Relaxed surfaces of CaGa (R-3m)

Miller indices refer to the conventional cell with roughly a = 4.3 Å, c = 22.5 Å. A slab's termination, or an adsorbate's site, needn't be the most stable one. Unless it was free, the lattice is the bulk crystal's, which may come from another functional.

A (0001) slab (4 Ca and 4 Ga atoms, net moment 0.1 μB), relaxed in r2SCAN:
8
Lattice="4.2437 0 0 -2.1219 3.6752 0 0 0 26.706" pbc="T T F"
Ca 0 0 7.699
Ga 2.122 1.225 9.438
Ga 0 2.45 9.88
Ca 0 0 11.718
Ca 0 2.45 14.988
Ga 0 0 16.826
Ga 2.122 1.225 17.268
Ca 0 2.45 19.007

A (1 0 -1 10) slab (12 Ca and 12 Ga atoms, net moment 0.5 μB), relaxed in r2SCAN:
24
Lattice="4.2437 0 0 0 14.3953 0 0 0 26.2516" pbc="T T F"
Ca 0 0.692 7.706
Ga 0 11.93 8.294
Ga 2.122 13.141 8.754
Ca 2.122 10.053 9.104
Ca 2.122 4.199 9.528
Ga 2.122 1.148 9.694
Ga 0 1.969 10.709
Ca 0 13.318 11.126
Ca 0 7.32 11.4
Ga 0 4.265 11.669
Ga 2.122 5.108 12.658
Ca 2.122 2.055 12.961
Ca 2.122 10.455 13.291
Ga 2.122 7.402 13.594
Ga 0 8.246 14.582
Ca 0 5.19 14.852
Ca 0 13.588 15.125
Ga 0 10.541 15.543
Ga 2.122 11.362 16.558
Ca 2.122 8.311 16.723
Ca 2.122 2.458 17.148
Ga 2.122 13.765 17.498
Ga 0 0.58 17.958
Ca 0 11.818 18.546

A (0001) slab (4 Ca and 4 Ga atoms), relaxed in RPBE:
8
Lattice="4.2437 0 0 -2.1219 3.6752 0 0 0 26.8182" pbc="T T F"
Ca 0 0 7.503
Ga 2.122 1.225 9.313
Ga 0 2.45 9.838
Ca 0 0 11.719
Ca 0 2.45 15.099
Ga 0 0 16.98
Ga 2.122 1.225 17.505
Ca 0 2.45 19.315

A (0001) slab with H added as an adsorbate (12 Ca, 12 Ga and 1 H atoms), relaxed in RPBE with the first 12 atoms held:
25
Lattice="0 7.3504 0 -6.3656 3.6752 0 0 0 26.8182" pbc="T T F"
Ca 0 0 6.253
Ca -2.122 3.675 6.253
Ca -4.244 7.35 6.253
Ga -2.122 1.225 8.063
Ga -4.244 4.9 8.063
Ga 0 4.9 8.063
Ga -4.244 2.45 8.588
Ga 0 2.45 8.588
Ga -2.122 6.125 8.588
Ca 0 0 10.469
Ca -2.122 3.675 10.469
Ca -4.244 7.35 10.469
Ca 0 2.471 13.857
Ca -2.143 6.109 13.857
Ca -4.222 9.784 13.857
Ga 0 7.345 15.652
Ga -2.121 3.671 15.817
Ga -4.244 7.346 15.817
Ga -4.224 4.907 16.214
Ga 0 4.872 16.221
Ga -2.142 8.582 16.214
Ca 0 2.208 18.101
Ca -1.916 6.242 18.101
Ca -4.449 9.917 18.101
H 0 7.348 19.109

A (0001) slab with O added as an adsorbate (12 Ca, 12 Ga and 1 O atoms), relaxed in RPBE with the first 12 atoms held:
25
Lattice="0 7.3504 0 -6.3656 3.6752 0 0 0 26.8182" pbc="T T F"
Ca 0 0 6.253
Ca -2.122 3.675 6.253
Ca -4.244 7.35 6.253
Ga -2.122 1.225 8.063
Ga -4.244 4.9 8.063
Ga 0 4.9 8.063
Ga -4.244 2.45 8.588
Ga 0 2.45 8.588
Ga -2.122 6.125 8.588
Ca 0 0 10.469
Ca -2.122 3.675 10.469
Ca -4.244 7.35 10.469
Ca -4.29 2.477 13.837
Ca -2.122 6.072 13.837
Ca -6.319 6.152 13.837
Ga -2.122 1.225 15.59
Ga -6.322 3.65 15.843
Ga -2.122 3.725 15.843
Ga -4.287 7.325 15.843
Ga -4.244 4.9 16.495
Ga 0 4.9 16.495
Ca -3.888 2.245 18.154
Ca -0.356 2.245 18.154
Ca -2.122 6.536 18.154
O -2.122 1.225 18.922

A (0001) slab (12 Ca and 12 Ga atoms), relaxed in RPBE with the first 12 atoms held:
24
Lattice="0 7.3504 0 -6.3656 3.6752 0 0 0 26.8182" pbc="T T F"
Ca 0 0 6.253
Ca -2.122 3.675 6.253
Ca -4.244 7.35 6.253
Ga -2.122 1.225 8.063
Ga -4.244 4.9 8.063
Ga 0 4.9 8.063
Ga -4.244 2.45 8.588
Ga 0 2.45 8.588
Ga -2.122 6.125 8.588
Ca 0 0 10.469
Ca -2.122 3.675 10.469
Ca -4.244 7.35 10.469
Ca -4.245 2.451 13.834
Ca -6.365 6.126 13.834
Ca -2.122 6.124 13.834
Ga -0.001 0.001 15.702
Ga -2.122 3.674 15.702
Ga -4.243 7.351 15.702
Ga -2.122 1.225 16.237
Ga -4.244 4.9 16.236
Ga 0 4.9 16.236
Ca -4.243 2.45 18.039
Ca -0.001 2.45 18.039
Ca -2.122 6.126 18.039
